Relaxed structures from a DFT study of Zn on Sn's site in free-standing monolayer SnSe (puckered)

They can include metastable forms and reference structures, such as a clean host or a free molecule. Learned potentials proposed many of the starting structures, and made any amorphous part.

A slab (Se50Sn49Zn, charge +2), relaxed in r2SCAN+rVV10:
100
Lattice="20.8404 0 0 0 22.4615 0 0 0 19" pbc="T T F"
Se 2.65 2.126 7.803
Sn 16.644 -0.001 8.037
Sn 20.723 0.059 7.993
Sn 4.31 4.48 8.024
Sn 8.344 8.987 8.037
Sn 4.18 13.445 8.04
Sn 0.041 13.458 8.043
Sn 16.753 13.481 8.023
Sn 8.348 17.921 8.024
Sn 12.511 18.038 8.045
Sn 16.666 18.006 8.033
Sn 12.504 0.012 8.051
Sn 8.394 0.247 8.112
Sn 8.396 4.525 8.111
Sn 12.523 4.492 8.073
Sn 16.616 4.548 8.061
Sn 20.775 4.564 8.065
Sn 0.101 8.924 8.064
Sn 4.203 8.983 8.069
Sn 12.446 9.022 8.055
Sn 16.601 9.035 8.096
Sn 12.55 13.427 8.063
Sn 8.311 13.493 8.054
Sn 0.008 17.947 8.055
Sn 4.16 17.95 8.068
Se 18.721 2.715 8.312
Se 2.147 7.104 8.347
Se 6.292 7.102 8.322
Se 14.563 7.192 8.328
Se 14.75 11.455 8.272
Se 2.109 11.579 8.331
Se 6.268 11.601 8.349
Se 10.446 11.646 8.304
Se 18.778 11.626 8.332
Se 2.106 16.097 8.336
Se 6.265 16.091 8.329
Se 10.433 16.091 8.296
Se 18.785 16.122 8.286
Se 14.563 16.16 8.303
Se 14.586 20.582 8.321
Se 18.75 20.588 8.299
Se 10.36 20.686 8.32
Se 5.979 21.006 8.322
Se 6.31 2.646 8.441
Se 10.443 2.616 8.39
Se 14.598 2.639 8.364
Se 19.056 6.812 8.36
Se 10.427 7.123 8.367
Se 2.11 20.722 8.385
Sn 3.944 0.093 8.77
Zn 1.847 2.168 10.221
Se 0.044 0.488 10.64
Se 12.524 0.362 10.736
Se 16.709 0.384 10.704
Se 0.587 4.252 10.664
Se 4.275 4.86 10.706
Se 12.509 4.882 10.738
Se 16.629 4.967 10.742
Se 4.19 9.329 10.747
Se 0.038 9.382 10.73
Se 8.355 9.373 10.707
Se 12.516 9.432 10.737
Se 0.013 13.845 10.718
Se 12.603 13.779 10.731
Se 4.189 13.853 10.717
Se 8.366 13.863 10.734
Se 16.676 13.907 10.687
Se 0.008 18.358 10.724
Se 4.168 18.39 10.74
Se 12.454 18.404 10.715
Se 16.691 18.356 10.714
Se 8.242 18.47 10.668
Se 8.304 0.459 10.793
Se 8.383 4.887 10.783
Se 16.871 9.169 10.771
Sn 14.581 11.238 10.948
Sn 14.609 2.219 11.031
Sn 18.787 2.292 10.996
Sn 2.144 6.556 11.006
Sn 6.285 6.776 11.01
Sn 10.445 6.764 11.044
Sn 14.524 6.783 11.02
Sn 18.616 6.864 11.012
Sn 2.125 11.22 11.012
Sn 6.247 11.207 11.024
Sn 18.861 11.235 11.006
Sn 10.379 11.277 10.989
Sn 2.1 15.694 11.014
Sn 6.249 15.723 11.008
Sn 10.469 15.67 10.965
Sn 18.772 15.736 10.969
Sn 14.631 15.778 10.97
Sn 14.575 20.227 11.001
Sn 18.733 20.248 10.975
Sn 6.206 20.284 11.009
Sn 10.401 20.31 10.986
Sn 10.457 2.251 11.077
Sn 6.293 2.465 11.149
Sn 2.016 20.193 11.089
Se 3.845 0.866 11.197

A slab (Se50Sn49Zn, charge +2), relaxed in r2SCAN+rVV10:
100
Lattice="20.8404 0 0 0 22.4615 0 0 0 19" pbc="T T F"
Sn 8.326 0.081 7.832
Sn 8.36 17.923 7.834
Sn 4.167 17.95 7.838
Sn 12.525 17.988 7.848
Sn 4.169 22.443 7.785
Sn 20.773 22.4 7.842
Sn 16.669 0.024 7.922
Sn 12.494 0.055 7.854
Se 1.836 3.119 7.877
Sn 8.342 4.529 7.875
Sn 12.495 4.516 7.914
Sn 4.254 4.797 7.905
Sn 8.363 9.027 7.949
Sn 0.02 13.503 7.938
Sn 4.164 13.464 7.912
Sn 8.318 13.483 7.899
Sn 12.509 13.456 7.92
Sn 16.743 13.508 7.921
Sn 0.006 17.944 7.869
Sn 16.675 17.96 7.883
Sn 16.607 4.639 7.994
Sn 0.113 9.047 8.036
Sn 4.202 9.035 8.015
Sn 12.447 9.025 7.952
Sn 16.539 9.173 8.02
Se 6.184 2.739 8.088
Se 14.73 11.463 8.145
Se 6.268 16.08 8.12
Se 10.477 16.051 8.091
Se 2.064 20.584 8.106
Se 6.215 20.643 8.084
Se 14.623 20.645 8.112
Se 10.396 20.667 8.094
Se 10.425 2.649 8.153
Se 14.621 2.679 8.203
Se 19.219 6.723 8.216
Se 10.416 7.139 8.226
Se 14.594 7.215 8.235
Se 2.075 11.582 8.242
Se 6.248 11.602 8.206
Se 10.439 11.629 8.186
Se 2.093 16.095 8.166
Se 14.581 16.128 8.174
Se 18.751 16.075 8.173
Se 18.748 20.579 8.18
Se 18.818 2.807 8.273
Se 6.273 7.167 8.271
Se 18.777 11.656 8.255
Se 2.083 7.134 8.357
Sn 20.697 4.58 8.714
Zn 2 1.773 9.881
Se 3.997 0.573 10.434
Se 8.262 0.444 10.499
Se 12.505 0.388 10.534
Se 0.063 0.497 10.529
Se 0.011 18.34 10.542
Se 4.191 18.356 10.508
Se 8.343 18.363 10.496
Se 12.48 18.422 10.51
Se 16.698 0.406 10.589
Se 8.338 4.85 10.566
Se 4.169 4.909 10.602
Se 12.512 4.89 10.589
Se 8.356 9.404 10.618
Se 12.507 9.402 10.632
Se 12.58 13.795 10.575
Se 0.018 13.882 10.61
Se 4.181 13.871 10.577
Se 8.367 13.885 10.571
Se 16.655 13.891 10.593
Se 16.666 18.364 10.561
Se 16.674 4.944 10.675
Se 16.779 9.3 10.673
Se 0.008 9.403 10.698
Se 4.195 9.402 10.682
Sn 10.379 2.248 10.828
Sn 6.178 2.362 10.756
Sn 10.467 15.708 10.772
Sn 2.102 15.754 10.849
Sn 6.251 15.759 10.807
Sn 2.091 20.223 10.791
Sn 6.267 20.212 10.758
Sn 10.407 20.295 10.768
Sn 14.571 20.261 10.793
Sn 14.563 2.263 10.868
Sn 6.287 6.726 10.947
Sn 10.409 6.725 10.892
Sn 14.544 6.792 10.919
Sn 14.606 11.22 10.852
Sn 2.109 11.291 10.931
Sn 6.292 11.28 10.891
Sn 10.416 11.275 10.882
Sn 18.794 11.286 10.933
Sn 18.765 15.748 10.854
Sn 14.61 15.755 10.851
Sn 18.753 20.175 10.854
Sn 18.746 2.237 10.964
Sn 18.753 6.789 10.969
Sn 2.235 6.849 11.05
Se 0.129 4.841 11.215

A slab (Se50Sn49Zn, charge +2), relaxed in r2SCAN+rVV10:
100
Lattice="20.8404 0 0 0 22.4615 0 0 0 19" pbc="T T F"
Se 2.089 2.699 8.015
Sn 4.188 4.555 8.016
Sn 20.83 4.554 8.015
Sn 4.181 9.021 7.974
Sn 8.339 9.018 8.013
Sn 12.509 9.019 8.013
Sn 16.679 9.019 8.011
Sn 20.838 9.022 7.974
Sn 0.002 13.531 7.97
Sn 4.176 13.531 7.972
Sn 8.351 13.531 7.996
Sn 12.509 13.532 8.009
Sn 16.667 13.531 7.993
Sn 4.218 0.041 8.104
Sn 20.801 0.043 8.104
Sn 8.348 4.538 8.084
Sn 12.509 4.536 8.122
Sn 16.67 4.538 8.083
Sn -0.001 18.033 8.061
Sn 4.178 18.032 8.062
Sn 8.349 18.044 8.101
Sn 16.669 18.045 8.099
Sn 12.509 18.065 8.132
Sn 8.348 0.085 8.181
Sn 12.508 0.075 8.179
Sn 16.669 0.084 8.178
Se 2.089 7.147 8.169
Se 6.261 7.139 8.25
Se 10.425 7.136 8.243
Se 14.593 7.136 8.24
Se 18.757 7.14 8.244
Se 2.089 11.646 8.158
Se 10.434 11.643 8.202
Se 14.584 11.643 8.2
Se 6.266 11.652 8.166
Se 18.752 11.651 8.163
Se 6.268 16.15 8.233
Se 2.089 16.151 8.209
Se 18.75 16.151 8.233
Se 6.262 2.649 8.254
Se 10.427 2.644 8.328
Se 14.591 2.644 8.327
Se 18.756 2.648 8.252
Se 10.43 16.166 8.267
Se 14.588 16.167 8.266
Se 2.09 20.645 8.281
Se 6.27 20.63 8.324
Se 10.424 20.643 8.341
Se 14.593 20.643 8.34
Se 18.749 20.63 8.322
Zn 2.089 1.675 10.163
Se 0.045 4.862 10.691
Se 4.132 4.861 10.693
Se 0.011 9.396 10.663
Se 4.166 9.397 10.662
Se 8.335 9.4 10.695
Se 12.51 9.387 10.702
Se 16.684 9.399 10.695
Se 0.006 13.873 10.668
Se 4.17 13.872 10.67
Se 8.34 13.872 10.694
Se 12.51 13.879 10.705
Se 16.678 13.872 10.691
Se 0.01 18.363 10.744
Se 4.169 18.362 10.744
Se 8.302 0.448 10.839
Se 12.509 0.421 10.846
Se 16.716 0.447 10.836
Se 0.083 0.514 10.788
Se 4.094 0.514 10.789
Se 8.326 4.906 10.757
Se 12.509 4.928 10.788
Se 16.693 4.906 10.755
Sn 2.088 6.767 10.849
Sn 2.089 11.288 10.827
Sn 6.249 11.286 10.833
Sn 18.769 11.286 10.831
Se 8.329 18.382 10.789
Se 12.509 18.395 10.814
Se 16.69 18.383 10.787
Sn 6.198 6.755 10.932
Sn 10.412 6.806 10.925
Sn 14.607 6.807 10.922
Sn 18.82 6.757 10.926
Sn 10.419 11.278 10.87
Sn 14.599 11.278 10.867
Sn 2.088 15.761 10.878
Sn 6.253 15.758 10.903
Sn 10.426 15.755 10.931
Sn 14.593 15.755 10.93
Sn 18.764 15.758 10.903
Sn 10.406 2.305 11.029
Sn 14.612 2.305 11.028
Sn 6.204 2.384 10.958
Sn 18.813 2.384 10.956
Sn 6.26 20.234 11.01
Sn 18.759 20.236 11.008
Sn 2.09 20.254 10.973
Sn 10.423 20.281 11.029
Sn 14.596 20.282 11.028

A slab (Se50Sn49Zn, charge +2, net moment 2 μB), relaxed in r2SCAN+rVV10:
100
Lattice="20.8404 0 0 0 22.4615 0 0 0 19" pbc="T T F"
Se 2.147 2.632 7.845
Sn 4.208 4.518 7.982
Sn 20.787 0.006 8.083
Sn 8.347 4.523 8.135
Sn 8.308 0.027 8.197
Sn 12.493 0.024 8.185
Sn 16.66 0.048 8.195
Sn 4.114 0.125 8.21
Sn 0.089 4.468 8.229
Sn 12.498 4.53 8.165
Sn 16.67 4.563 8.17
Sn 0.049 9.009 8.224
Sn 4.159 9.014 8.221
Sn 16.693 9.03 8.242
Sn 8.347 9.084 8.174
Sn 12.489 9.078 8.207
Sn 4.167 13.544 8.246
Sn 0 18.028 8.241
Sn 4.16 18.041 8.235
Sn 16.67 18.015 8.241
Se 6.274 2.627 8.296
Se 10.422 2.637 8.344
Se 18.744 2.674 8.338
Se 6.289 7.193 8.331
Sn 0.013 13.535 8.265
Sn 12.53 13.543 8.271
Sn 16.711 13.536 8.289
Sn 8.319 13.562 8.263
Sn 8.332 18.026 8.261
Sn 12.51 18.021 8.276
Se 14.596 2.666 8.386
Se 2.085 7.095 8.407
Se 18.808 7.114 8.406
Se 10.427 7.182 8.369
Se 14.575 7.195 8.385
Se 2.095 11.65 8.429
Se 6.244 11.654 8.427
Se 10.425 11.69 8.434
Se 2.079 16.139 8.436
Se 6.248 16.146 8.445
Se 18.763 16.13 8.442
Se 2.073 20.64 8.355
Se 10.42 20.6 8.407
Se 14.583 20.602 8.383
Se 18.723 20.59 8.38
Se 14.644 11.611 8.455
Se 18.774 11.636 8.463
Se 10.425 16.119 8.473
Se 14.592 16.119 8.475
Se 6.195 20.656 8.467
Zn 1.864 2.146 10.254
Se 0.045 0.484 10.74
Se 4.276 4.85 10.691
Se 3.879 0.734 10.841
Se 8.346 4.885 10.817
Se 12.47 4.891 10.845
Se 8.3 0.417 10.858
Se 12.498 0.408 10.865
Se 16.671 0.411 10.864
Se 0.537 4.252 10.895
Se 16.638 4.974 10.856
Se 0.047 9.389 10.903
Se 4.173 9.358 10.901
Se 8.333 9.398 10.865
Se 12.489 9.424 10.9
Se 0.008 13.886 10.945
Se 4.167 13.905 10.928
Se 8.327 13.901 10.947
Se 0.008 18.421 10.91
Se 4.142 18.408 10.908
Se 8.315 18.411 10.942
Se 12.499 18.407 10.943
Se 16.681 18.403 10.918
Sn 10.378 2.286 11.03
Sn 18.815 2.323 11.023
Sn 6.14 2.352 11.002
Sn 6.258 6.769 11.003
Sn 10.391 6.777 11.039
Se 16.774 9.272 10.96
Se 12.549 13.846 10.963
Se 16.693 13.901 10.963
Sn 14.582 2.281 11.064
Sn 2.139 6.524 11.074
Sn 14.514 6.795 11.06
Sn 18.565 6.972 11.066
Sn 2.117 11.266 11.107
Sn 6.233 11.252 11.103
Sn 10.38 11.3 11.109
Sn 14.543 11.292 11.113
Sn 18.84 11.263 11.137
Sn 2.09 15.795 11.12
Sn 6.236 15.801 11.127
Sn 10.43 15.753 11.147
Sn 18.773 15.791 11.128
Sn 6.238 20.278 11.137
Sn 10.409 20.309 11.096
Sn 14.592 20.301 11.074
Sn 18.751 20.297 11.074
Sn 2.065 20.354 11.053
Sn 14.614 15.782 11.155

A slab (Se50Sn49Zn), relaxed in r2SCAN+rVV10:
100
Lattice="20.8404 0 0 0 22.4615 0 0 0 19" pbc="T T F"
Se 2.084 2.735 7.938
Sn 4.192 4.556 7.948
Sn 20.819 4.558 7.947
Sn 8.346 4.526 8.031
Sn 16.666 4.526 8.029
Sn 4.22 22.459 8.017
Sn 20.791 22.458 8.011
Sn 8.348 0.04 8.072
Sn 12.506 0.032 8.08
Sn 16.664 0.04 8.072
Sn 12.506 4.527 8.073
Sn 4.176 9.028 8.06
Sn 8.337 9.026 8.105
Sn 12.505 9.021 8.104
Sn 16.672 9.028 8.105
Sn 20.836 9.028 8.059
Sn 4.174 13.51 8.102
Sn 8.347 13.511 8.123
Sn 12.505 13.514 8.146
Sn 16.664 13.51 8.124
Sn 20.837 13.51 8.102
Sn 4.174 17.985 8.08
Sn 8.346 17.998 8.118
Sn 12.505 18.016 8.134
Sn 16.664 17.997 8.118
Sn 20.837 17.984 8.081
Se 6.255 2.66 8.239
Se 18.755 2.662 8.236
Se 10.422 2.658 8.318
Se 14.588 2.656 8.316
Se 2.085 7.169 8.271
Se 6.256 7.164 8.33
Se 10.421 7.154 8.339
Se 14.589 7.156 8.339
Se 18.753 7.164 8.325
Se 2.085 11.648 8.347
Se 2.084 20.628 8.286
Se 6.265 20.612 8.338
Se 18.746 20.611 8.34
Se 10.429 11.644 8.39
Se 14.581 11.643 8.388
Se 6.264 11.652 8.364
Se 18.747 11.651 8.364
Se 2.085 16.128 8.351
Se 6.265 16.129 8.366
Se 10.427 16.144 8.398
Se 14.584 16.144 8.399
Se 18.745 16.128 8.366
Se 10.42 20.629 8.355
Se 14.591 20.63 8.356
Zn 2.082 1.677 10.059
Se 0.048 4.823 10.626
Se 4.121 4.823 10.628
Se 8.298 0.445 10.725
Se 12.506 0.425 10.741
Se 16.714 0.446 10.725
Se 0.079 0.513 10.684
Se 4.087 0.514 10.691
Se 8.316 4.883 10.701
Se 12.506 4.899 10.738
Se 16.694 4.883 10.698
Se 0.005 9.38 10.731
Se 4.165 9.382 10.731
Se 0.006 18.387 10.741
Se 4.164 18.39 10.74
Se 8.33 9.377 10.774
Se 12.504 9.369 10.778
Se 16.681 9.377 10.774
Se 0.003 13.889 10.769
Se 4.167 13.888 10.769
Se 8.339 13.89 10.792
Se 12.505 13.892 10.815
Se 16.672 13.888 10.793
Se 8.327 18.407 10.785
Se 12.506 18.42 10.798
Se 16.683 18.407 10.786
Sn 6.201 2.363 10.915
Sn 18.813 2.365 10.913
Sn 2.084 6.704 10.927
Sn 10.401 2.286 10.988
Sn 14.613 2.286 10.986
Sn 6.182 6.698 10.984
Sn 18.828 6.701 10.979
Sn 10.407 6.752 10.998
Sn 14.606 6.753 10.998
Sn 2.085 11.24 11.01
Sn 6.243 11.239 11.026
Sn 14.596 11.23 11.049
Sn 18.768 11.238 11.026
Sn 6.248 15.749 11.033
Sn 18.761 15.75 11.033
Sn 2.085 15.755 11.021
Sn 6.254 20.248 11.007
Sn 18.758 20.245 11.009
Sn 2.086 20.266 10.965
Sn 10.419 20.288 11.025
Sn 14.592 20.288 11.025
Sn 10.413 11.23 11.05
Sn 14.59 15.75 11.062
Sn 10.421 15.751 11.061

A slab (Se50Sn49Zn), relaxed in r2SCAN+rVV10:
100
Lattice="20.8404 0 0 0 22.4615 0 0 0 19" pbc="T T F"
Se 2.157 2.626 7.794
Sn 4.219 4.496 7.96
Sn 0.081 4.453 8.139
Sn 8.357 4.496 8.134
Sn 20.797 22.441 8.067
Sn 8.309 0.006 8.199
Sn 12.496 -0.001 8.209
Sn 16.656 0.014 8.175
Sn 4.125 0.093 8.167
Sn 12.497 4.503 8.183
Sn 16.673 4.532 8.164
Sn 0.055 8.99 8.185
Sn 4.17 8.992 8.194
Sn 12.495 9.045 8.22
Sn 16.696 9.002 8.247
Sn 8.357 9.051 8.195
Sn 0.015 13.51 8.235
Sn 4.179 13.515 8.224
Sn 0.004 17.991 8.204
Sn 4.173 18.007 8.218
Sn 16.672 17.996 8.248
Sn 8.33 13.529 8.264
Sn 12.546 13.507 8.315
Sn 16.711 13.511 8.264
Sn 8.348 18.001 8.29
Sn 12.512 18.006 8.276
Se 6.284 2.632 8.358
Se 10.427 2.626 8.429
Se 14.601 2.662 8.446
Se 18.736 2.655 8.362
Se 2.09 7.098 8.417
Se 18.824 7.102 8.412
Se 6.297 7.185 8.391
Se 2.08 20.626 8.377
Se 18.734 20.587 8.416
Se 10.436 7.172 8.457
Se 14.579 7.183 8.457
Se 6.257 11.642 8.486
Se 14.657 11.585 8.52
Se 18.764 11.636 8.502
Se 2.104 11.653 8.469
Se 10.444 11.679 8.515
Se 2.088 16.126 8.473
Se 6.274 16.139 8.502
Se 10.438 16.103 8.542
Se 14.586 16.133 8.545
Se 18.759 16.125 8.495
Se 6.208 20.637 8.513
Se 10.419 20.609 8.501
Se 14.58 20.59 8.475
Zn 1.865 2.151 10.191
Se 0.07 0.486 10.709
Se 4.246 4.828 10.661
Se 8.284 0.417 10.849
Se 16.683 0.396 10.831
Se 3.87 0.729 10.788
Se 0.521 4.262 10.811
Se 8.344 4.877 10.8
Se 12.484 4.881 10.847
Se 16.665 4.968 10.84
Se 12.507 0.41 10.871
Se 0.051 9.394 10.85
Se 4.17 9.35 10.861
Se 8.337 9.389 10.87
Se 12.504 9.412 10.903
Se 0.012 13.878 10.902
Se 4.175 13.897 10.891
Se 8.333 13.887 10.936
Se 16.696 13.897 10.929
Se 0.016 18.408 10.859
Se 4.147 18.393 10.877
Se 12.499 18.398 10.937
Se 16.699 18.402 10.912
Sn 6.127 2.326 11.048
Sn 18.817 2.284 11.029
Sn 6.244 6.723 11.045
Se 16.803 9.247 10.952
Se 12.565 13.837 10.99
Se 8.322 18.4 10.959
Sn 10.37 2.257 11.102
Sn 14.595 2.251 11.108
Sn 2.123 6.507 11.064
Sn 10.392 6.742 11.113
Sn 14.521 6.765 11.117
Sn 18.602 6.921 11.056
Sn 2.123 11.245 11.133
Sn 6.23 11.222 11.147
Sn 2.094 15.765 11.142
Sn 2.074 20.322 11.061
Sn 14.6 20.269 11.15
Sn 18.772 20.274 11.092
Sn 14.57 11.241 11.163
Sn 18.851 11.242 11.161
Sn 10.387 11.265 11.174
Sn 10.438 15.721 11.2
Sn 6.242 15.765 11.169
Sn 14.628 15.758 11.206
Sn 18.781 15.76 11.163
Sn 6.237 20.25 11.162
Sn 10.418 20.278 11.172

A slab (Se50Sn49Zn, charge +1, net moment 1 μB), relaxed in r2SCAN+rVV10:
100
Lattice="20.8404 0 0 0 22.4615 0 0 0 19" pbc="T T F"
Se 2.148 2.629 7.861
Sn 4.212 4.515 8.03
Sn 20.804 22.459 8.096
Sn 8.306 0.04 8.225
Sn 12.495 0.019 8.215
Sn 16.665 0.029 8.2
Sn 4.119 0.129 8.236
Sn 8.36 4.511 8.19
Sn 12.507 4.512 8.228
Sn 16.677 4.546 8.221
Sn 0.054 8.991 8.206
Sn 4.164 8.988 8.22
Sn 12.495 9.042 8.232
Sn 8.356 9.051 8.2
Sn 0.012 13.509 8.198
Sn 4.176 13.511 8.184
Sn 8.328 13.519 8.219
Sn 16.709 13.514 8.22
Sn 0.004 18.001 8.17
Sn 4.171 18.002 8.17
Sn 8.342 18.008 8.241
Sn 12.505 18.02 8.234
Sn 16.669 18.011 8.206
Sn 0.092 4.454 8.284
Sn 16.703 8.993 8.269
Sn 12.546 13.502 8.263
Se 6.272 2.634 8.368
Se 10.427 2.632 8.444
Se 18.753 2.664 8.399
Se 18.829 7.084 8.435
Se 6.292 7.179 8.407
Se 2.1 11.644 8.434
Se 6.252 11.627 8.446
Se 2.088 16.121 8.409
Se 6.274 16.133 8.432
Se 18.76 16.129 8.424
Se 2.092 20.64 8.365
Se 14.584 20.6 8.428
Se 18.738 20.587 8.391
Se 14.608 2.661 8.469
Se 2.076 7.084 8.456
Se 10.435 7.161 8.462
Se 14.586 7.173 8.462
Se 14.659 11.574 8.474
Se 18.76 11.634 8.469
Se 10.447 11.667 8.466
Se 10.431 16.108 8.467
Se 14.581 16.141 8.472
Se 10.411 20.623 8.453
Se 6.193 20.669 8.476
Zn 1.87 2.129 10.275
Se 4.258 4.844 10.732
Se 0.059 0.462 10.75
Se 0.02 18.396 10.839
Se 4.153 18.375 10.842
Se 8.283 0.417 10.882
Se 12.507 0.399 10.887
Se 16.687 0.383 10.863
Se 3.877 0.728 10.862
Se 0.555 4.227 10.937
Se 8.347 4.881 10.858
Se 12.488 4.883 10.894
Se 16.666 4.974 10.897
Se 0.041 9.412 10.873
Se 4.163 9.359 10.888
Se 8.34 9.401 10.877
Se 12.508 9.42 10.915
Se 12.562 13.842 10.945
Se 0.008 13.882 10.875
Se 4.175 13.897 10.862
Se 8.336 13.884 10.9
Se 16.689 13.908 10.893
Se 8.316 18.398 10.918
Se 12.493 18.398 10.905
Se 16.693 18.389 10.883
Se 16.802 9.259 10.976
Sn 14.596 2.244 11.139
Sn 6.135 2.344 11.074
Sn 10.376 2.258 11.128
Sn 18.822 2.277 11.08
Sn 2.129 6.517 11.121
Sn 6.258 6.75 11.078
Sn 10.399 6.753 11.132
Sn 14.524 6.775 11.138
Sn 18.595 6.944 11.093
Sn 6.232 11.24 11.116
Sn 2.118 11.269 11.106
Sn 10.391 11.287 11.136
Sn 14.57 11.262 11.125
Sn 18.845 11.271 11.138
Sn 10.434 15.734 11.128
Sn 2.094 15.775 11.08
Sn 6.243 15.775 11.102
Sn 14.62 15.78 11.137
Sn 18.774 15.779 11.094
Sn 6.229 20.25 11.131
Sn 2.079 20.308 11.05
Sn 10.409 20.287 11.129
Sn 14.597 20.271 11.107
Sn 18.769 20.27 11.071

A slab (Se50Sn49Zn, charge +1, net moment 1 μB), relaxed in r2SCAN+rVV10:
100
Lattice="20.8404 0 0 0 22.4615 0 0 0 19" pbc="T T F"
Sn 4.213 0.017 8.048
Sn 20.793 0.014 8.047
Se 2.082 2.727 7.982
Sn 4.184 4.561 8.01
Sn 20.82 4.564 8.014
Sn 4.174 9.022 8.049
Sn 4.17 13.51 8.043
Sn 20.834 13.511 8.041
Sn 4.173 17.997 8.046
Sn 20.833 17.998 8.046
Sn 8.342 0.062 8.112
Sn 12.502 0.052 8.119
Sn 16.663 0.061 8.115
Sn 8.341 4.533 8.084
Sn 12.502 4.534 8.123
Sn 16.664 4.534 8.088
Sn 8.335 9.02 8.094
Sn 12.501 9.016 8.095
Sn 16.669 9.021 8.093
Sn 20.832 9.02 8.05
Sn 8.343 13.508 8.067
Sn 12.502 13.509 8.087
Sn 16.661 13.509 8.064
Sn 8.345 18.011 8.088
Sn 12.501 18.031 8.109
Sn 16.659 18.011 8.087
Se 6.252 2.655 8.258
Se 10.419 2.652 8.335
Se 14.585 2.651 8.335
Se 18.753 2.658 8.258
Se 6.253 7.148 8.32
Se 10.418 7.14 8.327
Se 14.586 7.141 8.324
Se 18.751 7.147 8.317
Se 2.082 7.151 8.258
Se 2.082 11.64 8.272
Se 6.259 11.64 8.29
Se 10.426 11.631 8.32
Se 14.578 11.631 8.317
Se 18.744 11.643 8.287
Se 2.082 16.13 8.266
Se 6.264 16.129 8.286
Se 10.424 16.146 8.324
Se 14.579 16.147 8.323
Se 18.741 16.129 8.284
Se 2.082 20.63 8.267
Se 6.26 20.621 8.318
Se 10.416 20.636 8.332
Se 14.588 20.636 8.332
Se 18.744 20.619 8.318
Zn 2.079 1.673 10.11
Se 0.078 0.5 10.73
Se 4.085 0.501 10.731
Se 0.043 4.834 10.692
Se 4.12 4.832 10.689
Se 0.002 9.391 10.726
Se 4.16 9.39 10.725
Se -0.001 13.884 10.72
Se 4.164 13.884 10.721
Se 8.335 13.883 10.748
Se 16.668 13.884 10.744
Se 0.002 18.367 10.72
Se 4.162 18.368 10.721
Se 8.295 0.435 10.773
Se 12.502 0.413 10.787
Se 16.71 0.434 10.775
Se 8.314 4.886 10.755
Se 12.502 4.904 10.789
Se 16.689 4.887 10.759
Se 8.326 9.387 10.767
Se 12.502 9.377 10.774
Se 16.678 9.388 10.766
Se 12.502 13.886 10.766
Se 8.324 18.391 10.767
Se 12.502 18.405 10.784
Se 16.68 18.389 10.766
Sn 6.196 2.357 10.946
Sn 18.807 2.358 10.946
Sn 2.083 6.726 10.929
Sn 2.082 11.265 10.941
Sn 2.081 15.764 10.937
Sn 2.082 20.252 10.948
Sn 10.397 2.282 11.018
Sn 14.608 2.281 11.018
Sn 6.185 6.719 10.99
Sn 18.819 6.72 10.988
Sn 10.403 6.768 11
Sn 14.601 6.77 10.997
Sn 6.241 11.263 10.959
Sn 10.412 11.254 10.988
Sn 14.593 11.254 10.986
Sn 18.764 11.264 10.957
Sn 6.246 15.758 10.954
Sn 10.418 15.756 10.989
Sn 14.586 15.757 10.988
Sn 18.757 15.759 10.953
Sn 6.252 20.235 10.991
Sn 18.753 20.234 10.992
Sn 10.416 20.282 11.008
Sn 14.589 20.281 11.007

A slab (Se50Sn49Zn, charge +2), relaxed in HSE06:
100
Lattice="20.9809 0 0 0 22.5508 0 0 0 19" pbc="T T F"
Sn 4.215 22.499 7.778
Sn 8.38 0.093 7.897
Sn 12.559 0.065 7.927
Se 1.812 3.202 7.912
Sn 8.404 4.57 7.937
Sn -0.001 18.02 7.919
Sn 4.181 18.038 7.898
Sn 8.395 18.009 7.9
Sn 16.771 18.039 7.941
Sn 12.593 18.072 7.919
Sn 20.876 22.473 7.853
Sn 16.744 0.002 7.979
Sn 12.567 4.546 7.962
Sn 16.699 4.657 8.018
Sn 4.319 4.873 7.967
Sn 8.429 9.087 8.003
Sn 12.512 9.082 7.992
Sn 16.553 9.312 7.994
Sn 4.197 13.535 7.972
Sn 0.009 13.576 7.977
Sn 8.368 13.577 7.97
Sn 12.534 13.576 7.978
Sn 16.845 13.589 7.963
Se 6.232 2.788 8.08
Se 19.465 6.63 8.127
Sn 0.168 9.103 8.055
Sn 4.258 9.127 8.058
Se 14.783 11.56 8.136
Se 10.53 16.134 8.122
Se 6.291 16.158 8.13
Se 2.062 20.677 8.085
Se 6.268 20.714 8.096
Se 14.693 20.719 8.137
Se 10.453 20.758 8.111
Se 10.492 2.667 8.152
Se 14.7 2.697 8.193
Se 10.478 7.181 8.219
Se 14.67 7.27 8.201
Se 2.077 11.625 8.212
Se 6.3 11.689 8.227
Se 10.488 11.708 8.19
Se 18.895 11.725 8.214
Se 18.867 16.146 8.163
Se 2.101 16.172 8.165
Se 14.664 16.202 8.175
Se 18.848 20.652 8.171
Se 18.873 2.761 8.307
Se 2.171 7.247 8.336
Se 6.323 7.206 8.252
Sn 20.751 4.485 8.759
Zn 1.991 1.75 9.866
Se 4.02 0.576 10.415
Se 0.035 0.49 10.54
Se 12.578 0.4 10.604
Se 8.307 0.467 10.56
Se 8.396 4.884 10.627
Se 12.6 4.93 10.634
Se 16.85 9.387 10.646
Se 0.009 13.942 10.649
Se 4.189 13.927 10.634
Se 12.636 13.88 10.633
Se 8.409 13.971 10.643
Se 16.764 13.95 10.636
Se 0.003 18.423 10.589
Se 4.199 18.448 10.565
Se 8.38 18.441 10.562
Se 16.77 18.436 10.618
Se 12.548 18.496 10.582
Se 16.772 0.388 10.65
Sn 6.207 2.389 10.739
Se 4.217 4.991 10.654
Se 16.789 4.981 10.687
Se 20.977 9.444 10.711
Se 4.234 9.472 10.737
Se 8.413 9.461 10.668
Se 12.581 9.456 10.669
Sn 10.437 2.278 10.827
Sn 14.691 11.289 10.847
Sn 2.099 15.82 10.847
Sn 6.278 15.831 10.817
Sn 10.519 15.799 10.808
Sn 14.7 15.82 10.849
Sn 18.883 15.816 10.844
Sn 18.866 20.248 10.848
Sn 2.092 20.322 10.775
Sn 6.297 20.295 10.774
Sn 14.653 20.335 10.818
Sn 10.463 20.377 10.781
Sn 14.642 2.287 10.859
Sn 6.349 6.8 10.936
Sn 10.484 6.768 10.888
Sn 14.653 6.848 10.885
Sn 18.91 6.816 10.875
Sn 2.113 11.347 10.904
Sn 10.49 11.339 10.882
Sn 18.9 11.34 10.886
Sn 6.343 11.354 10.909
Sn 18.828 2.201 11.002
Sn 2.264 6.939 11.015
Se 0.083 4.914 11.222
